Relaxed structures: P4/nmm ZrSiSe(001) on Fd-3m Bi2Ru2O7(100)

4 cells of ZrSiSe(001) on 1 of Bi2Ru2O7(100), with [010] along [011]; the film is strained by +0.6% and +0.6% in the plane and −0.6% along its normal. The learned potential PET-MAD placed the film on the substrate, for up to three pairs of terminations. DFT then relaxed up to 6 Å on each side of the interface, with the rest of the substrate held and the rest of the film rigid, and the same atoms of each slab alone.

The interface (10 Bi, 35 O, 10 Ru, 16 Se, 16 Si and 16 Zr atoms), relaxed in r2SCAN+rVV10:
103
Lattice="7.2593 0 0 0 7.2593 0 0 0 43.2" pbc="T T F"
Bi 3.627 1.239 6.858
Ru 7.256 5.698 7.078
O 3.633 3.268 7.346
O 0.001 3.842 7.445
O 1.637 1.465 7.887
O 5.625 1.46 7.887
O 1.572 5.961 7.914
O 5.676 5.96 7.903
O 3.63 0.117 8.669
Bi 1.819 3.443 8.806
Bi 5.441 3.436 8.801
Ru 1.823 0.017 9.321
Ru 5.439 0.013 9.318
O 0 7.242 10.063
O 0.003 3.594 10.245
O 2.109 1.552 10.504
O 5.155 1.553 10.504
O 2.139 5.89 10.611
O 5.121 5.892 10.61
O 3.63 3.64 11.166
Bi 0 1.887 11.73
Bi 0.002 5.422 11.682
Ru 3.632 1.873 11.778
Ru 3.632 5.422 11.768
O 3.63 0 12.573
O 0 0 13.047
O 2.15 2.15 13.047
O 5.109 2.15 13.047
O 2.15 5.109 13.047
O 5.109 5.109 13.047
O 0 3.63 13.522
Ru 1.855 3.627 14.314
Ru 5.4 3.63 14.303
Bi 1.839 7.242 14.386
Bi 5.378 7.248 14.367
O 3.626 3.622 14.91
O 1.408 2.15 15.523
O 5.829 2.157 15.525
O 1.421 5.133 15.519
O 5.841 5.107 15.514
O 3.676 7.247 15.901
O 7.214 0.002 16.058
Ru 7.236 1.814 16.756
Ru 7.236 5.449 16.759
Bi 3.66 1.773 17.403
O 0.009 3.63 17.414
Bi 3.65 5.485 17.411
O 1.344 1.451 18.108
O 1.335 5.804 18.117
O 5.779 1.641 18.159
O 5.773 5.609 18.157
O 3.903 3.62 18.818
O 3.342 7.258 18.815
Bi 6.005 3.627 19.171
Ru 1.41 0.002 19.279
Se 1.123 1.76 21.312
Se 1.122 5.492 21.312
Se 4.73 1.774 21.42
Se 4.729 5.476 21.42
Zr 2.953 3.625 22.424
Zr 6.536 3.625 22.45
Zr 2.908 7.256 22.45
Zr 6.546 7.255 22.463
Si 2.922 1.813 24.587
Si 6.559 1.812 24.593
Si 1.117 3.625 24.573
Si 4.738 3.625 24.589
Si 2.922 5.437 24.587
Si 6.559 5.439 24.593
Si 1.109 7.255 24.598
Si 4.737 7.255 24.601
Zr 1.112 1.81 26.747
Zr 4.741 1.81 26.747
Zr 1.112 5.44 26.747
Zr 4.741 5.44 26.747
Se 2.926 3.625 27.77
Se 6.556 3.625 27.77
Se 2.926 7.255 27.77
Se 6.556 7.255 27.77
Se 1.111 1.811 29.905
Se 4.74 1.811 29.905
Se 1.111 5.44 29.905
Se 4.74 5.44 29.905
Zr 2.926 3.626 30.927
Zr 6.555 3.626 30.927
Zr 2.926 7.255 30.927
Zr 6.555 7.255 30.927
Si 2.924 1.81 33.075
Si 6.553 1.81 33.075
Si 1.109 3.626 33.077
Si 4.738 3.626 33.077
Si 2.924 5.439 33.075
Si 6.553 5.439 33.075
Si 1.109 7.255 33.077
Si 4.738 7.255 33.077
Zr 1.111 1.811 35.218
Zr 4.741 1.811 35.218
Zr 1.111 5.44 35.218
Zr 4.741 5.44 35.218
Se 2.927 3.626 36.336
Se 6.556 3.626 36.336
Se 2.927 7.255 36.336
Se 6.556 7.255 36.336

The strained slab of P4/nmm ZrSiSe(001) alone (16 Se, 16 Si and 16 Zr atoms), relaxed in r2SCAN+rVV10:
48
Lattice="7.2593 0 0 0 7.2593 0 0 0 28.8" pbc="T T F"
Se 1.122 1.809 6.91
Se 4.752 1.809 6.91
Se 1.122 5.439 6.91
Se 4.752 5.439 6.91
Zr 2.937 3.624 8.009
Zr 6.567 3.624 8.009
Zr 2.937 7.253 8.009
Zr 6.567 7.253 8.009
Si 2.937 1.809 10.157
Si 6.567 1.809 10.157
Si 1.122 3.623 10.157
Si 4.752 3.623 10.157
Si 2.937 5.438 10.157
Si 6.567 5.438 10.157
Si 1.122 7.253 10.157
Si 4.752 7.253 10.157
Zr 1.123 1.808 12.314
Zr 4.752 1.808 12.314
Zr 1.123 5.438 12.314
Zr 4.752 5.438 12.314
Se 2.938 3.623 13.336
Se 6.567 3.623 13.336
Se 2.938 7.253 13.336
Se 6.567 7.253 13.336
Se 1.122 1.808 15.471
Se 4.752 1.808 15.471
Se 1.122 5.438 15.471
Se 4.752 5.438 15.471
Zr 2.937 3.623 16.494
Zr 6.567 3.623 16.494
Zr 2.937 7.253 16.494
Zr 6.567 7.253 16.494
Si 2.935 1.807 18.642
Si 6.564 1.807 18.642
Si 1.12 3.623 18.643
Si 4.749 3.623 18.643
Si 2.935 5.437 18.642
Si 6.564 5.437 18.642
Si 1.12 7.253 18.643
Si 4.749 7.253 18.643
Zr 1.122 1.808 20.785
Zr 4.752 1.808 20.785
Zr 1.122 5.438 20.785
Zr 4.752 5.438 20.785
Se 2.938 3.623 21.902
Se 6.568 3.623 21.902
Se 2.938 7.253 21.902
Se 6.568 7.253 21.902
